Relaxed point defects in Hf3AgC2 (P63/mmc)

Each is one defect in a periodic cell, named by the atoms that it adds and removes. Nearby atoms may have rearranged, and its site needn't be the most stable one. Unless it was free, the lattice is the bulk crystal's, which may come from another functional.

One interstitial He atom (Ag8C16HeHf24, net moment 1.8 μB), relaxed in r2SCAN with the lattice free:
49
Lattice="-3.2772 -5.6827 -0.2707 -6.56 0.0034 -0.2707 -0.8254 -0.4766 -19.9451" pbc="T T T"
C -9.547 -5.503 -19.094
C -6.29 -5.504 -18.96
C -7.917 -2.653 -19.027
C -4.64 -2.643 -18.823
Hf -7.967 -4.512 -17.853
Hf -4.687 -4.579 -17.711
Hf -6.385 -1.769 -17.721
Hf -2.992 -1.77 -17.582
He -4.727 -0.811 -16.656
Ag -9.893 -5.476 -15.433
Ag -8.065 -2.738 -15.355
Ag -6.243 -5.472 -15.283
Ag -4.782 -2.956 -15.162
Hf -6.527 -3.74 -12.915
Hf -3.237 -3.742 -12.778
Hf -4.882 -0.901 -12.812
Hf -1.604 -0.909 -12.644
C -8.21 -4.723 -11.837
C -4.931 -4.72 -11.687
C -6.567 -1.873 -11.701
C -3.297 -1.875 -11.566
Hf -9.907 -5.698 -10.535
Hf -6.628 -5.699 -10.4
Hf -8.269 -2.856 -10.393
Hf -4.989 -2.857 -10.265
C -6.685 -3.837 -8.97
C -3.406 -3.839 -8.835
C -5.047 -0.996 -8.835
C -1.767 -0.997 -8.699
Hf -8.374 -4.812 -7.873
Hf -5.094 -4.814 -7.74
Hf -6.735 -1.971 -7.737
Hf -3.456 -1.972 -7.603
Ag -5.191 -2.976 -5.316
Ag -1.915 -2.979 -5.181
Ag -3.555 -0.135 -5.182
Ag -0.273 -0.134 -5.045
Hf -8.568 -4.926 -3.107
Hf -5.291 -4.928 -2.972
Hf -6.931 -2.084 -2.977
Hf -3.651 -2.084 -2.836
C -6.978 -4.007 -1.846
C -3.699 -4.008 -1.709
C -5.34 -1.165 -1.711
C -2.06 -1.167 -1.575
Hf -5.396 -3.093 -0.364
Hf -2.117 -3.095 -0.229
Hf -3.758 -0.252 -0.213
Hf -0.478 -0.253 -0.093
